Relaxed surfaces of Dy5Ga2Sn9 (Immm)

Miller indices refer to the conventional cell with roughly a = 4.3 Å, b = 4.4 Å, c = 42.6 Å. A slab's termination, or an adsorbate's site, needn't be the most stable one. Unless it was free, the lattice is the bulk crystal's, which may come from another functional.

A (001) slab (5 Dy, 2 Ga and 9 Sn atoms), relaxed in r2SCAN with the first 8 atoms held:
16
Lattice="4.2906 0 0 0 4.3542 0 0 0 34.3368" pbc="T T F"
Sn 2.145 2.177 13.434
Sn 0 0 13.489
Dy 0 2.177 15.938
Sn 2.145 0 16.579
Sn 0 0 18.61
Dy 2.145 2.177 19.253
Ga 2.145 0 21.629
Sn 0 2.177 21.675
Dy 0 0 8.028
Sn 2.145 2.177 8.234
Sn 0 2.177 10.443
Dy 2.145 0 10.989
Dy 0 0 24.088
Sn 2.145 2.177 24.333
Ga 2.145 0 26.465
Sn 0 2.177 26.834

A (118) slab (20 Dy, 8 Ga and 36 Sn atoms), relaxed in r2SCAN with the first 32 atoms held:
64
Lattice="6.113 0 0 2.8767 24.6224 0 0 0 23.7436" pbc="T T F"
Dy 3.101 21.285 10.323
Sn 7.664 24.365 10.324
Dy 1.686 6.116 10.448
Sn 6.248 9.194 10.449
Sn 7.709 18.424 10.447
Sn 6.293 3.183 10.531
Dy 3.146 15.518 10.545
Sn 6.203 15.518 10.545
Ga 4.652 18.463 10.469
Dy 1.73 0.299 10.642
Sn 3.236 3.231 10.559
Ga 1.641 12.574 10.621
Sn 4.697 12.613 10.644
Sn 6.158 21.843 10.642
Sn 4.742 6.672 10.767
Dy 3.191 9.752 10.768
Dy 6.203 19.768 12.976
Sn 4.652 22.848 12.977
Dy 4.787 4.598 13.101
Sn 3.236 7.677 13.102
Sn 4.697 16.907 13.1
Ga 7.754 16.946 13.122
Sn 0.225 1.714 13.212
Sn 3.281 1.666 13.184
Sn 3.191 14.001 13.198
Dy 6.248 14.001 13.198
Sn 1.686 11.096 13.297
Ga 4.742 11.056 13.274
Sn 3.146 20.326 13.295
Dy 7.709 23.404 13.295
Sn 1.73 5.155 13.42
Dy 6.293 8.234 13.421
Sn 1.77 1.354 7.502
Sn 3.24 10.788 7.683
Sn 2.996 17.378 7.709
Dy 6.06 22.852 7.798
Sn 3.275 4.679 7.93
Sn 6.31 4.664 7.946
Dy 4.634 7.708 7.925
Dy 6.074 16.992 7.942
Sn 4.754 19.864 7.943
Sn 3.029 23.568 7.852
Dy 4.774 1.817 8.026
Sn 1.598 8.387 7.979
Sn 1.682 14.037 8.108
Ga 7.576 19.962 8.069
Dy 6.243 11.282 8.168
Ga 4.765 14.152 8.228
Ga 4.629 15.367 15.516
Sn 7.712 15.482 15.635
Dy 3.152 18.237 15.576
Dy 1.743 3.08 15.717
Ga 1.818 9.558 15.675
Sn 0.208 0.233 15.797
Sn 3.243 0.219 15.814
Sn 4.64 9.656 15.8
Dy 3.32 12.528 15.801
Sn 7.796 21.132 15.764
Dy 4.76 21.811 15.819
Sn 6.365 5.952 15.891
Dy 3.334 6.668 15.946
Sn 6.398 12.142 16.034
Sn 6.154 18.732 16.06
Sn 4.747 3.543 16.241
